Relaxed structures from a DFT study of S on C's site at the intrinsic stacking fault on (111) in C (Fd-3m)

They can include metastable forms, forms that only their symmetry keeps from distorting, and reference structures, such as a clean host or a free molecule. Many lattices were held, and may come from another functional. Learned potentials proposed many of the starting structures, and made any amorphous part.

A periodic cell with the fault and a point defect at one site (263 C and 1 S atoms), relaxed in r2SCAN:
264
Lattice="7.5537 -4.3611 0 0 8.7223 0 0 0 22.6721" pbc="T T T"
C 2.49 -0.182 1.419
C 3.919 2.294 1.418
C 6.284 -2.181 1.512
C 0.001 0 1.503
C 5.033 0 1.499
C 7.547 0.007 1.512
C 1.157 2.238 1.472
C 6.337 2.187 1.503
C 2.517 4.358 1.503
C 5.057 4.377 1.509
C 1.255 6.513 1.509
C 3.792 6.5 1.504
C 7.541 -2.898 2.023
C 3.782 -0.776 2.011
C 6.289 -0.725 2.024
C 5.079 1.472 2.01
C 1.243 3.639 2.022
C 6.306 3.636 2.024
C 3.799 3.673 2.011
C 0.007 5.81 2.023
C 2.521 5.801 2.024
C 5.042 5.809 2.023
C 1.235 7.955 2.011
S 2.754 1.316 2.129
C 7.543 -2.899 3.581
C 3.762 -0.729 3.576
C 6.283 -0.722 3.573
C 5.028 1.465 3.575
C 7.549 1.455 3.574
C 1.245 3.637 3.581
C 3.779 3.637 3.579
C 6.295 3.638 3.573
C 2.513 5.81 3.573
C 5.031 5.816 3.574
C 1.256 7.99 3.58
C 2.471 1.478 3.788
C 6.288 -3.631 4.091
C 5.027 -1.452 4.091
C 7.543 -1.449 4.093
C 1.222 0.728 4.141
C 3.775 0.726 4.143
C 6.287 0.731 4.09
C 2.498 2.936 4.141
C 5.036 2.912 4.093
C 7.55 2.908 4.091
C 1.252 5.09 4.091
C 3.773 5.089 4.091
C 2.512 7.263 4.093
C 5.031 -1.452 5.638
C 7.546 -1.451 5.64
C 6.29 0.728 5.638
C 5.033 2.91 5.639
C 7.549 2.907 5.639
C 1.254 5.09 5.639
C 3.773 5.09 5.639
C 6.289 5.089 5.639
C 2.513 7.267 5.639
C 1.238 0.718 5.668
C 3.787 0.719 5.678
C 2.514 2.928 5.667
C 3.774 -2.179 6.152
C 6.289 -2.179 6.152
C 2.514 -0.004 6.166
C 5.038 -0.003 6.168
C 7.549 0.002 6.152
C 1.249 2.185 6.166
C 3.777 2.184 6.166
C 6.291 2.181 6.152
C 2.514 4.372 6.167
C 5.031 4.363 6.152
C 7.541 4.357 6.167
C 1.254 6.543 6.153
C 6.291 -2.18 7.695
C 2.513 -0.002 7.7
C 5.038 -0.003 7.702
C 7.551 0.001 7.695
C 1.253 2.183 7.701
C 3.775 2.184 7.7
C 6.291 2.181 7.695
C 2.514 4.368 7.702
C 5.032 4.362 7.695
C 7.545 4.359 7.702
C 1.255 6.542 7.695
C 3.774 6.542 7.695
C 7.548 -2.907 8.212
C 3.775 -0.728 8.211
C 6.294 -0.728 8.212
C 2.514 1.454 8.21
C 5.034 1.454 8.211
C 7.55 1.454 8.208
C 1.255 3.637 8.211
C 3.774 3.638 8.212
C 6.289 3.634 8.212
C 2.515 5.818 8.212
C 5.032 5.816 8.208
C 1.253 7.994 8.212
C 7.55 -2.907 9.748
C 3.775 -0.727 9.748
C 6.294 -0.728 9.749
C 2.515 1.454 9.747
C 5.034 1.454 9.748
C 7.551 1.454 9.747
C 1.256 3.635 9.748
C 3.775 3.636 9.748
C 6.291 3.634 9.749
C 2.516 5.817 9.749
C 5.033 5.815 9.747
C 1.256 7.995 9.749
C 2.516 -1.453 10.266
C 5.034 -1.454 10.265
C 7.552 -1.454 10.266
C 1.256 0.727 10.265
C 3.775 0.727 10.264
C 6.293 0.727 10.265
C 2.516 2.908 10.264
C 5.033 2.908 10.266
C 7.551 2.907 10.265
C 1.257 5.089 10.265
C 3.775 5.089 10.265
C 6.292 5.088 10.265
C 2.517 -1.454 11.825
C 5.035 -1.454 11.825
C 7.553 -1.454 11.825
C 1.257 0.726 11.825
C 3.776 0.726 11.825
C 6.294 0.726 11.825
C 2.517 2.907 11.825
C 5.034 2.907 11.825
C 7.552 2.907 11.825
C 1.258 5.088 11.825
C 3.776 5.088 11.825
C 6.293 5.088 11.825
C 7.553 -2.908 12.346
C 3.776 -0.727 12.346
C 6.294 -0.727 12.346
C 2.517 1.453 12.345
C 5.035 1.453 12.346
C 7.553 1.453 12.346
C 1.258 3.634 12.346
C 3.776 3.634 12.346
C 6.293 3.634 12.346
C 2.517 5.815 12.346
C 5.035 5.815 12.346
C 1.258 7.995 12.346
C 3.777 -0.728 13.906
C 6.295 -0.728 13.906
C 0 1.453 13.906
C 2.518 1.453 13.905
C 5.036 1.453 13.906
C 1.259 3.633 13.906
C 3.777 3.633 13.906
C 6.295 3.633 13.906
C 0 5.814 13.906
C 2.518 5.814 13.906
C 5.036 5.814 13.906
C 1.259 7.994 13.906
C 5.036 -1.455 14.423
C 1.259 0.726 14.422
C 3.777 0.726 14.423
C 6.295 0.726 14.423
C 0 2.906 14.423
C 2.518 2.906 14.422
C 5.036 2.906 14.423
C 1.259 5.087 14.423
C 3.777 5.087 14.423
C 6.295 5.087 14.423
C 0 7.267 14.423
C 2.518 7.268 14.423
C 5.036 -1.455 15.959
C 1.26 0.725 15.959
C 3.778 0.725 15.959
C 6.295 0.725 15.959
C 0.001 2.906 15.96
C 2.519 2.905 15.959
C 5.037 2.906 15.96
C 1.26 5.086 15.959
C 3.778 5.086 15.959
C 6.296 5.086 15.959
C 0.001 7.267 15.959
C 2.519 7.267 15.96
C 6.296 -2.182 16.472
C 0.002 -0.001 16.471
C 2.519 -0.002 16.472
C 5.037 -0.002 16.472
C 1.26 2.179 16.472
C 3.778 2.178 16.472
C 6.296 2.179 16.472
C 0.001 4.359 16.472
C 2.519 4.358 16.471
C 5.037 4.359 16.472
C 1.26 6.54 16.472
C 3.778 6.539 16.472
C 6.296 -2.183 18.01
C 0.003 -0.002 18.008
C 2.52 -0.002 18.011
C 5.037 -0.002 18.009
C 1.26 2.178 18.011
C 3.779 2.178 18.011
C 6.297 2.178 18.01
C 0.001 4.359 18.01
C 2.519 4.357 18.008
C 5.038 4.359 18.009
C 1.261 6.538 18.009
C 3.779 6.538 18.009
C 3.779 -0.73 18.522
C 6.295 -0.729 18.522
C 0.002 1.452 18.522
C 2.519 1.451 18.524
C 5.038 1.451 18.522
C 1.26 3.631 18.522
C 3.779 3.631 18.522
C 6.3 3.633 18.519
C 0.002 5.812 18.522
C 2.52 5.809 18.52
C 5.038 5.812 18.523
C 1.261 7.993 18.522
C 3.78 -0.733 20.06
C 6.295 -0.729 20.059
C 0.001 1.453 20.06
C 2.519 1.451 20.065
C 5.041 1.452 20.06
C 1.259 3.632 20.06
C 3.781 3.632 20.059
C 6.303 3.634 20.055
C 0.003 5.812 20.061
C 2.52 5.806 20.055
C 5.039 5.811 20.061
C 1.262 7.991 20.059
C 6.299 -3.635 20.574
C 5.038 -1.458 20.575
C 7.551 -1.454 20.57
C 1.259 0.725 20.575
C 3.781 0.723 20.574
C 6.298 0.724 20.575
C 2.519 2.906 20.575
C 5.049 2.91 20.563
C 1.26 5.083 20.574
C 3.78 5.082 20.573
C 0.006 7.266 20.572
C 2.521 7.254 20.564
C 6.299 -3.633 22.115
C 5.039 -1.459 22.117
C 7.551 -1.453 22.107
C 1.254 0.72 22.116
C 3.786 0.72 22.112
C 6.3 0.725 22.117
C 2.52 2.912 22.116
C 5.059 2.914 22.092
C 1.259 5.082 22.115
C 3.783 5.082 22.114
C 2.522 7.243 22.092
C 0.007 7.264 22.114
C 6.296 -2.182 22.633
C 2.507 -0.037 22.593
C 5.042 -0.005 22.63
C 1.248 2.185 22.631
C 3.803 2.206 22.592
C 6.31 2.18 22.628
C 0 4.359 22.633
C 2.519 4.359 22.632
C 5.047 4.364 22.627
C 1.261 6.528 22.627
C 3.784 6.527 22.628
C 0.001 8.72 22.632

A periodic cell with the fault and a point defect at one site (263 C and 1 S atoms), relaxed in r2SCAN:
264
Lattice="7.5537 -4.3611 0 0 8.7223 0 0 0 22.6721" pbc="T T T"
C 6.268 -2.175 1.509
C 2.517 -0.192 1.472
C 5.036 -0.001 1.507
C 7.535 0.019 1.509
C 6.32 2.186 1.509
C 1.092 2.276 1.473
C 3.942 2.276 1.473
C 2.517 4.361 1.508
C 5.053 4.38 1.509
C 7.552 4.36 1.508
C 1.25 6.516 1.509
C 3.784 6.516 1.509
S 2.517 1.453 1.748
C 7.506 -2.896 2.037
C 3.789 -0.773 2.037
C 6.284 -0.722 2.028
C 5.081 1.465 2.037
C 7.553 1.453 2.025
C 6.303 3.639 2.028
C 1.225 3.668 2.037
C 3.809 3.668 2.037
C 2.517 5.804 2.028
C 5.035 5.814 2.025
C 1.245 7.949 2.037
C 7.55 -2.901 3.582
C 3.772 -0.733 3.582
C 6.288 -0.724 3.577
C 5.038 1.46 3.582
C 7.553 1.453 3.577
C 1.251 3.634 3.583
C 3.783 3.634 3.582
C 6.299 3.637 3.577
C 2.517 5.808 3.577
C 5.035 5.814 3.577
C 1.262 7.989 3.582
C 2.517 1.454 3.747
C 6.295 -3.633 4.095
C 5.033 -1.454 4.095
C 7.549 -1.452 4.095
C 1.259 0.727 4.119
C 3.776 0.727 4.119
C 6.293 0.728 4.095
C 2.517 2.907 4.119
C 5.039 2.909 4.095
C 1.257 5.086 4.095
C 3.777 5.086 4.095
C 0.001 7.268 4.095
C 2.517 7.264 4.095
C 5.036 -1.455 5.64
C 7.551 -1.453 5.639
C 6.295 0.726 5.64
C 5.037 2.908 5.639
C 7.552 2.906 5.64
C 1.258 5.089 5.64
C 3.776 5.089 5.64
C 6.293 5.087 5.64
C 2.517 7.266 5.639
C 1.245 0.719 5.652
C 3.789 0.719 5.652
C 2.517 2.922 5.653
C 3.777 -2.181 6.152
C 6.294 -2.182 6.152
C 2.517 -0.004 6.156
C 5.041 -0.004 6.162
C 1.255 2.182 6.156
C 3.779 2.182 6.156
C 6.294 2.179 6.152
C -0.001 4.361 6.152
C 2.517 4.368 6.162
C 5.035 4.361 6.152
C 7.547 4.357 6.162
C 1.258 6.541 6.152
C 3.777 -2.181 7.694
C 6.294 -2.182 7.694
C 2.517 -0.002 7.694
C 5.039 -0.003 7.698
C 1.257 2.18 7.694
C 3.777 2.181 7.694
C 6.294 2.179 7.694
C 0 4.36 7.694
C 2.517 4.365 7.698
C 5.035 4.36 7.694
C 7.549 4.358 7.698
C 1.258 6.541 7.694
C 7.552 -2.909 8.208
C 3.777 -0.728 8.208
C 6.296 -0.729 8.209
C 2.517 1.453 8.206
C 5.036 1.452 8.208
C 1.258 3.635 8.208
C 3.776 3.635 8.208
C 6.292 3.632 8.21
C -0.001 5.814 8.207
C 2.517 5.816 8.209
C 5.035 5.814 8.207
C 1.257 7.994 8.208
C 7.553 -2.909 9.745
C 3.776 -0.728 9.745
C 6.295 -0.729 9.746
C 2.517 1.452 9.744
C 5.035 1.452 9.745
C 1.258 3.633 9.745
C 3.776 3.633 9.746
C 6.293 3.632 9.746
C -0.001 5.814 9.745
C 2.517 5.815 9.746
C 5.035 5.814 9.745
C 1.258 7.994 9.745
C 5.036 -1.455 10.263
C 1.258 0.725 10.262
C 3.776 0.725 10.262
C 6.294 0.725 10.263
C 0 2.906 10.263
C 2.517 2.906 10.262
C 5.035 2.906 10.263
C 7.553 2.906 10.263
C 1.258 5.087 10.263
C 3.776 5.087 10.263
C 6.294 5.086 10.263
C 2.517 7.268 10.263
C 5.035 -1.455 11.823
C 1.258 0.725 11.823
C 3.776 0.725 11.823
C 6.294 0.725 11.823
C 0 2.906 11.823
C 2.517 2.906 11.823
C 5.035 2.906 11.823
C 1.258 5.087 11.823
C 3.776 5.087 11.823
C 6.294 5.086 11.823
C -0.001 7.267 11.823
C 2.518 7.267 11.823
C 3.776 -0.728 12.344
C 6.294 -0.728 12.344
C -0.001 1.452 12.344
C 2.517 1.452 12.343
C 5.035 1.452 12.344
C 1.258 3.633 12.344
C 3.776 3.633 12.344
C 6.294 3.633 12.344
C -0.001 5.813 12.344
C 2.517 5.813 12.344
C 5.035 5.813 12.344
C 1.258 7.994 12.344
C 3.776 -0.728 13.904
C 6.294 -0.728 13.904
C -0.001 1.452 13.904
C 2.517 1.452 13.904
C 5.035 1.452 13.904
C 1.258 3.633 13.904
C 3.776 3.633 13.904
C 6.294 3.633 13.904
C -0.001 5.813 13.904
C 2.517 5.813 13.904
C 5.035 5.813 13.904
C 1.258 7.994 13.904
C 5.035 -1.455 14.421
C 1.259 0.725 14.421
C 3.776 0.726 14.421
C 6.294 0.725 14.421
C 0 2.906 14.422
C 2.517 2.906 14.421
C 5.035 2.906 14.422
C 1.258 5.086 14.421
C 3.776 5.086 14.421
C 6.294 5.086 14.421
C -0.001 7.267 14.421
C 2.517 7.267 14.422
C 5.035 -1.455 15.958
C 1.259 0.726 15.958
C 3.776 0.726 15.958
C 6.294 0.726 15.958
C -0.001 2.906 15.959
C 2.517 2.906 15.958
C 5.035 2.906 15.959
C 1.258 5.086 15.958
C 3.776 5.086 15.958
C 6.294 5.087 15.958
C 0 7.267 15.958
C 2.517 7.267 15.959
C 6.294 -2.182 16.471
C 0 -0.001 16.47
C 2.517 -0.001 16.472
C 5.034 -0.001 16.47
C 1.259 2.179 16.472
C 3.776 2.179 16.472
C 6.294 2.179 16.471
C -0.001 4.36 16.471
C 2.517 4.359 16.47
C 5.035 4.36 16.471
C 1.258 6.54 16.471
C 3.776 6.54 16.471
C 6.293 -2.181 18.009
C 0.001 0 18.007
C 2.517 -0.001 18.011
C 5.034 0 18.007
C 7.552 -0.001 18.009
C 1.259 2.179 18.011
C 3.776 2.179 18.012
C 6.295 2.18 18.009
C 2.517 4.358 18.007
C 5.036 4.36 18.009
C 1.258 6.539 18.009
C 3.776 6.539 18.009
C 3.776 -0.728 18.522
C 6.29 -0.726 18.519
C -0.001 1.453 18.522
C 2.517 1.452 18.527
C 5.035 1.453 18.522
C 1.258 3.633 18.522
C 3.776 3.633 18.522
C 6.298 3.635 18.519
C -0.001 5.814 18.523
C 2.517 5.809 18.519
C 5.035 5.814 18.523
C 1.259 7.994 18.522
C 7.551 -2.907 20.061
C 3.776 -0.73 20.061
C 6.288 -0.725 20.054
C 2.517 1.453 20.07
C 5.037 1.454 20.061
C 1.256 3.634 20.061
C 3.779 3.634 20.061
C 6.3 3.637 20.054
C -0.001 5.814 20.062
C 2.517 5.807 20.054
C 5.035 5.814 20.062
C 1.259 7.992 20.061
C 6.296 -3.633 20.574
C 5.033 -1.455 20.574
C 7.54 -1.447 20.563
C 1.256 0.725 20.58
C 3.778 0.725 20.58
C 6.293 0.728 20.574
C 2.517 2.909 20.58
C 5.048 2.914 20.563
C 1.257 5.085 20.574
C 3.777 5.085 20.574
C 0.002 7.268 20.574
C 2.517 7.253 20.563
C 6.295 -3.63 22.118
C 5.031 -1.456 22.118
C 7.524 -1.438 22.088
C 1.25 0.722 22.125
C 3.784 0.722 22.125
C 6.293 0.731 22.118
C 2.517 2.916 22.125
C 5.064 2.923 22.089
C 1.255 5.084 22.118
C 3.779 5.084 22.118
C 2.517 7.235 22.088
C 0.004 7.266 22.118
C 6.284 -2.176 22.628
C 2.517 -0.048 22.61
C 5.038 -0.002 22.634
C 7.544 0.005 22.628
C 1.217 2.204 22.61
C 3.817 2.204 22.61
C 6.304 2.185 22.628
C 2.517 4.364 22.634
C 5.044 4.367 22.628
C 7.55 4.359 22.634
C 1.258 6.53 22.628
C 3.777 6.53 22.628

A periodic cell with the fault and a point defect at one site (263 C and 1 S atoms), relaxed in r2SCAN:
264
Lattice="7.5537 -4.3611 0 0 8.7223 0 0 0 22.6721" pbc="T T T"
C 3.772 -2.178 1.523
C 6.288 -2.181 1.529
C 2.522 0.006 1.529
C 5.036 0 1.524
C 1.267 2.18 1.529
C 3.782 2.183 1.523
C 6.299 2.175 1.529
C 0.001 4.355 1.523
C 2.519 4.361 1.523
C 5.033 4.367 1.529
C 1.256 6.536 1.529
C 0 0 1.692
C 5.032 -2.905 2.041
C 3.777 -0.726 2.041
C 6.295 -0.728 2.041
C 2.522 1.456 2.041
C 5.038 1.454 2.041
C 1.26 3.633 2.041
C 3.778 3.635 2.041
C 0 5.81 2.041
C 2.517 5.815 2.041
C 1.259 -0.727 2.065
C 0 1.454 2.065
C 6.295 3.634 2.065
C 5.034 -2.906 3.585
C 1.272 -0.734 3.599
C 3.778 -0.728 3.586
C 6.295 -0.726 3.586
C 0 1.469 3.598
C 2.52 1.455 3.586
C 5.035 1.453 3.586
C 1.259 3.635 3.586
C 3.776 3.634 3.586
C 6.282 3.627 3.598
C 0 5.813 3.586
C 2.519 5.814 3.586
C 6.292 -3.633 4.102
C 2.524 -1.457 4.108
C 5.036 -1.453 4.098
C 1.262 0.728 4.102
C 3.777 0.726 4.098
C 6.294 0.727 4.098
C 0 2.914 4.108
C 2.518 2.908 4.098
C 5.03 2.904 4.108
C 1.26 5.088 4.098
C 3.777 5.088 4.098
C 0 7.265 4.102
C 6.293 -3.633 5.64
C 2.522 -1.456 5.644
C 5.036 -1.453 5.64
C 1.26 0.728 5.641
C 3.777 0.727 5.64
C 6.294 0.727 5.64
C 0 2.912 5.644
C 2.517 2.908 5.64
C 5.032 2.905 5.644
C 1.259 5.088 5.64
C 3.777 5.088 5.64
C 0 7.267 5.64
C 3.778 -2.181 6.156
C 6.295 -2.179 6.154
C 0 0 6.152
C 2.519 0 6.154
C 5.036 0 6.153
C 1.259 2.182 6.154
C 3.775 2.18 6.156
C 6.294 2.18 6.154
C 0 4.363 6.156
C 2.518 4.361 6.153
C 5.035 4.361 6.154
C 1.26 6.541 6.154
C 3.778 -2.181 7.694
C 6.295 -2.18 7.693
C 0 0 7.692
C 2.518 0 7.693
C 5.036 0 7.693
C 1.259 2.181 7.693
C 3.776 2.18 7.694
C 6.294 2.181 7.693
C 0 4.363 7.694
C 2.518 4.361 7.693
C 5.035 4.361 7.693
C 1.259 6.542 7.693
C 5.036 -2.907 8.207
C 1.259 -0.727 8.206
C 3.777 -0.727 8.206
C 6.295 -0.726 8.206
C 0 1.454 8.206
C 2.518 1.454 8.207
C 5.035 1.454 8.206
C 1.259 3.635 8.206
C 3.777 3.634 8.206
C 6.295 3.635 8.206
C 0 5.815 8.207
C 2.518 5.815 8.206
C 5.036 -2.907 9.744
C 1.259 -0.727 9.744
C 3.777 -0.727 9.744
C 6.295 -0.727 9.744
C 0 1.454 9.743
C 2.518 1.454 9.744
C 5.036 1.454 9.744
C 1.259 3.635 9.744
C 3.777 3.634 9.744
C 6.295 3.634 9.743
C 0 5.815 9.744
C 2.518 5.815 9.744
C 6.295 -3.634 10.261
C 2.518 -1.454 10.261
C 5.036 -1.454 10.261
C 1.259 0.727 10.261
C 3.777 0.727 10.261
C 6.295 0.727 10.261
C 0 2.908 10.261
C 2.518 2.908 10.261
C 5.036 2.908 10.261
C 1.259 5.088 10.261
C 3.777 5.088 10.261
C 0 7.269 10.261
C 6.296 -3.634 11.821
C 2.518 -1.453 11.821
C 5.036 -1.454 11.822
C 1.26 0.727 11.822
C 3.778 0.727 11.822
C 6.295 0.727 11.822
C 0.001 2.907 11.821
C 2.519 2.908 11.822
C 5.037 2.908 11.821
C 1.26 5.088 11.822
C 3.778 5.088 11.822
C 0.001 7.269 11.822
C 5.037 -2.907 12.343
C 1.259 -0.727 12.343
C 3.777 -0.727 12.342
C 6.295 -0.727 12.342
C 0.001 1.453 12.343
C 2.518 1.454 12.343
C 5.037 1.454 12.342
C 1.26 3.634 12.342
C 3.778 3.635 12.342
C 6.296 3.635 12.342
C 0.001 5.815 12.343
C 2.518 5.815 12.342
C 5.037 -2.907 13.903
C 1.259 -0.726 13.903
C 3.777 -0.727 13.903
C 6.295 -0.727 13.903
C 0.001 1.453 13.903
C 2.519 1.454 13.903
C 5.037 1.454 13.903
C 1.26 3.634 13.903
C 3.778 3.634 13.903
C 6.296 3.635 13.903
C 0.001 5.815 13.903
C 2.519 5.815 13.903
C 6.296 -3.634 14.421
C 2.518 -1.453 14.419
C 5.036 -1.454 14.42
C 1.259 0.727 14.421
C 3.778 0.727 14.42
C 6.295 0.727 14.42
C 0.001 2.906 14.419
C 2.519 2.908 14.42
C 5.038 2.908 14.419
C 1.26 5.088 14.42
C 3.778 5.088 14.42
C 0.001 7.269 14.421
C 6.296 -3.634 15.959
C 2.517 -1.453 15.955
C 5.036 -1.453 15.957
C 1.26 0.727 15.959
C 3.779 0.727 15.957
C 6.296 0.726 15.957
C 0.001 2.906 15.955
C 2.52 2.908 15.957
C 5.038 2.908 15.955
C 1.26 5.087 15.957
C 3.777 5.088 15.957
C 0.001 7.269 15.959
C 3.774 -2.179 16.467
C 6.295 -2.181 16.47
C 0.001 0 16.475
C 2.519 0 16.47
C 5.037 0 16.471
C 1.26 2.18 16.471
C 3.781 2.182 16.467
C 6.296 2.18 16.471
C 0.001 4.357 16.467
C 2.519 4.361 16.471
C 5.037 4.361 16.471
C 1.26 6.541 16.471
C 3.772 -2.177 18.002
C 6.293 -2.18 18.009
C 0.001 0 18.018
C 2.521 0.002 18.009
C 5.037 0 18.01
C 1.262 2.181 18.009
C 3.784 2.184 18.002
C 6.296 2.178 18.01
C 0.001 4.354 18.002
C 2.519 4.361 18.01
C 5.035 4.363 18.01
C 1.259 6.539 18.009
C 5.024 -2.9 18.511
C 1.262 -0.728 18.528
C 3.776 -0.725 18.522
C 6.294 -0.729 18.522
C 0.001 1.456 18.528
C 2.531 1.461 18.511
C 5.039 1.454 18.522
C 1.261 3.632 18.522
C 3.779 3.636 18.522
C 6.294 3.633 18.528
C 0.001 5.8 18.511
C 2.516 5.815 18.522
C 5.008 -2.891 20.036
C 2.547 1.47 20.036
C 0.001 5.781 20.036
C 1.268 -0.732 20.073
C 3.777 -0.722 20.065
C 6.292 -0.73 20.065
C 0.001 1.463 20.073
C 5.041 1.452 20.065
C 1.263 3.631 20.065
C 3.779 3.639 20.065
C 6.288 3.63 20.073
C 2.514 5.813 20.065
C 6.254 -3.611 20.557
C 2.522 -1.456 20.581
C 5.028 -1.448 20.575
C 3.787 0.732 20.575
C 6.295 0.716 20.575
C 1.301 0.75 20.557
C 0.001 2.911 20.581
C 2.528 2.913 20.575
C 5.034 2.906 20.581
C 1.26 5.077 20.575
C 3.768 5.093 20.575
C 0.001 7.221 20.557
C 6.129 -3.538 22.092
C 2.52 -1.454 22.127
C 5.018 -1.434 22.128
C 3.804 0.733 22.128
C 6.287 0.701 22.128
C 1.426 0.823 22.092
C 0.001 2.908 22.127
C 2.537 2.927 22.128
C 5.036 2.907 22.127
C 1.268 5.062 22.128
C 3.751 5.093 22.128
C 0.001 7.076 22.092
S 0.001 0 22.367
C 3.768 -2.175 22.647
C 5.036 0 22.644
C 3.787 2.186 22.647
C 0.001 4.35 22.647
C 2.519 4.361 22.644
C 6.262 -2.146 22.656
C 2.565 0.012 22.656
C 6.282 2.134 22.656
C 1.293 2.215 22.656
C 4.99 4.373 22.656
C 1.273 6.495 22.656
